Relaxed surfaces of Ba2WO5 (Pnma)

Miller indices refer to the conventional cell with roughly a = 7.4 Å, b = 5.8 Å, c = 11.6 Å. A slab's termination, or an adsorbate's site, needn't be the most stable one. Unless it was free, the lattice is the bulk crystal's, which may come from another functional.

A (001) slab (8 Ba, 20 O and 4 W atoms), relaxed in r2SCAN+rVV10:
32
Lattice="5.7093 0 0 0 7.365 0 0 0 26.4752" pbc="T T F"
Ba 4.282 7.011 8.079
O 1.427 7.29 8.158
O 0.076 4.997 9.031
O 2.779 4.997 9.031
O 4.282 1.914 9.31
Ba 1.427 2.483 9.402
W 1.427 6.087 9.609
O 2.867 7.333 10.399
O 5.697 7.333 10.399
W 4.282 1.338 11.114
Ba 4.282 4.988 11.351
O 1.427 5.314 11.401
O 2.897 2.411 11.658
O 5.667 2.411 11.658
O 4.282 0.216 12.617
Ba 1.427 0.157 12.836
Ba 1.427 3.839 13.639
O 4.282 3.898 13.858
O 2.897 6.094 14.818
O 5.667 6.094 14.818
Ba 4.282 1.305 15.124
O 1.427 1.632 15.075
W 4.282 5.02 15.361
O 2.867 3.651 16.076
O 5.697 3.651 16.076
W 1.427 2.404 16.866
Ba 1.427 6.166 17.073
O 4.282 5.597 17.166
O 0.076 1.315 17.444
O 2.779 1.315 17.444
O 1.427 3.608 18.317
Ba 4.282 3.329 18.396

A (101) slab (16 Ba, 40 O and 8 W atoms), relaxed in r2SCAN+rVV10:
64
Lattice="5.7093 0 0 0 13.6423 0 0 0 27.4503" pbc="T T F"
O 0.015 13.366 8.004
O 2.84 13.366 8.004
Ba 4.282 6.333 8.299
O 1.427 6.498 8.353
Ba 4.282 1.831 9.022
W 1.427 13.47 9.091
O 1.427 1.64 9.388
O 0.006 4.342 9.386
O 2.849 4.342 9.386
O 4.282 8.802 9.368
Ba 4.282 11.587 9.444
Ba 1.427 8.901 9.452
O 1.427 11.54 9.544
W 1.427 5.35 9.866
O 2.901 6.829 10.549
O 5.663 6.829 10.549
O 2.883 13.505 10.731
O 5.681 13.505 10.731
W 4.282 8.16 11.221
O 4.282 1.961 11.662
O 1.427 4.943 11.676
O 2.906 9.27 11.731
O 5.658 9.27 11.731
Ba 4.282 4.595 11.874
Ba 1.427 2.087 12.056
Ba 1.427 11.684 12.138
W 4.282 0.098 12.196
O 4.282 11.852 12.257
O 4.282 7.188 12.864
Ba 1.427 7.356 13.113
O 2.912 0.293 13.418
O 5.652 0.293 13.418
O 0.058 3.684 14.032
O 2.797 3.684 14.032
Ba 4.282 10.263 14.338
O 1.427 10.431 14.586
O 1.427 5.766 15.193
W 1.427 3.878 15.254
Ba 4.282 5.934 15.312
Ba 4.282 1.889 15.394
Ba 1.427 13.024 15.576
O 0.052 8.348 15.72
O 2.803 8.348 15.72
O 1.427 2.015 15.788
O 4.282 12.675 15.774
W 1.427 9.459 16.23
O 0.029 4.114 16.719
O 2.826 4.114 16.719
O 0.046 10.789 16.902
O 2.808 10.789 16.902
W 4.282 12.268 17.585
O 4.282 6.079 17.906
Ba 1.427 6.032 18.006
Ba 4.282 8.717 17.998
O 4.282 2.336 18.062
O 1.427 8.817 18.082
O 2.86 13.277 18.064
O 5.704 13.277 18.064
Ba 1.427 2.146 18.429
W 4.282 4.149 18.359
O 4.282 11.12 19.098
Ba 1.427 11.285 19.151
O 2.869 4.252 19.446
O 5.695 4.252 19.446

A (100) slab (16 Ba, 40 O and 8 W atoms), relaxed in r2SCAN+rVV10:
64
Lattice="5.7093 0 0 0 11.4834 0 0 0 31.6263" pbc="T T F"
O 0.009 1.438 7.995
O 2.846 1.438 7.995
Ba 4.282 10.702 8.033
O 1.427 10.534 8.226
W 1.427 0.841 8.911
Ba 4.282 2.551 10.044
O 2.912 11.379 10.248
O 5.651 11.379 10.248
O 1.427 2.073 10.284
Ba 1.427 9.134 10.421
O 4.282 9.089 10.376
W 4.282 10.688 11.528
O 0.008 4.449 11.587
O 2.847 4.449 11.587
O 1.427 6.805 11.906
Ba 4.282 6.801 11.857
O 4.282 0.962 12.297
W 1.427 4.976 12.575
O 2.909 10.048 12.595
O 5.655 10.048 12.595
Ba 1.427 0.903 12.679
Ba 4.282 3.264 13.781
O 1.427 3.534 13.751
O 2.866 5.777 13.98
O 5.698 5.777 13.98
O 4.282 8.013 14.249
Ba 1.427 8.189 14.151
O 0.057 1.288 15.21
O 2.798 1.288 15.21
W 4.282 6.479 15.325
Ba 4.282 10.501 15.285
O 1.427 10.414 15.615
O 4.282 4.672 16.011
W 1.427 0.738 16.301
Ba 1.427 4.759 16.341
O 2.912 7.03 16.416
O 5.652 7.03 16.416
O 1.427 2.272 17.377
Ba 4.282 2.447 17.475
O 0.011 0.036 17.646
O 2.844 0.036 17.646
Ba 1.427 9.006 17.845
O 4.282 9.276 17.875
Ba 4.282 6.645 18.947
O 0.054 4.307 19.031
O 2.801 4.307 19.031
W 4.282 10.718 19.051
O 1.427 6.703 19.329
O 4.282 1.064 19.72
Ba 1.427 1.059 19.769
O 2.862 10.191 20.039
O 5.702 10.191 20.039
W 1.427 4.946 20.098
Ba 4.282 3.392 21.205
O 1.427 3.348 21.251
O 4.282 7.815 21.342
O 0.058 5.638 21.378
O 2.797 5.638 21.378
Ba 1.427 8.293 21.582
W 4.282 6.583 22.716
O 4.282 4.793 23.401
Ba 1.427 4.961 23.593
O 2.863 7.18 23.632
O 5.701 7.18 23.632

A (001) slab (16 Ba, 40 O and 8 W atoms), relaxed in r2SCAN+rVV10 with the first 36 atoms held:
64
Lattice="5.7093 0 0 0 7.365 0 0 0 37.9586" pbc="T T F"
O 4.282 0.177 12.609
Ba 1.427 0.154 12.834
Ba 1.427 3.836 13.642
O 4.282 3.86 13.866
O 2.907 6.068 14.779
O 5.657 6.068 14.779
Ba 4.282 1.293 15.142
O 1.427 1.637 15.076
W 4.282 4.994 15.345
O 0 3.683 16.108
O 2.855 3.683 16.108
W 1.427 2.371 16.872
O 4.282 5.728 17.141
Ba 1.427 6.072 17.075
O 0.052 1.298 17.438
O 2.802 1.298 17.438
O 1.427 3.505 18.35
Ba 4.282 3.529 18.575
Ba 4.282 7.211 19.383
O 1.427 7.188 19.608
O 0.052 4.98 20.521
O 2.802 4.98 20.521
O 4.282 2.045 20.818
Ba 1.427 2.389 20.884
W 1.427 6.054 21.087
O 0 0 21.85
O 2.855 0 21.85
W 4.282 1.311 22.614
Ba 4.282 4.976 22.816
O 1.427 5.32 22.883
O 2.907 2.385 23.18
O 5.657 2.385 23.18
O 4.282 0.177 24.092
Ba 1.427 0.154 24.317
Ba 1.427 3.836 25.125
O 4.282 3.86 25.35
Ba 4.282 6.997 8.08
O 1.427 7.272 8.155
O 0.075 4.981 9.034
O 2.78 4.981 9.034
O 4.282 1.9 9.318
Ba 1.427 2.468 9.409
W 1.427 6.072 9.61
O 2.865 7.319 10.396
O 5.699 7.319 10.396
W 4.282 1.318 11.12
Ba 4.282 4.975 11.352
O 1.427 5.3 11.402
O 2.898 2.39 11.669
O 5.666 2.39 11.669
O 2.898 6.073 26.29
O 5.666 6.073 26.29
Ba 4.282 1.292 26.607
O 1.427 1.617 26.557
W 4.282 5 26.839
O 2.865 3.637 27.562
O 5.699 3.637 27.562
W 1.427 2.389 28.349
Ba 1.427 6.15 28.55
O 4.282 5.582 28.641
O 0.075 1.298 28.925
O 2.78 1.298 28.925
O 1.427 3.59 29.803
Ba 4.282 3.315 29.878
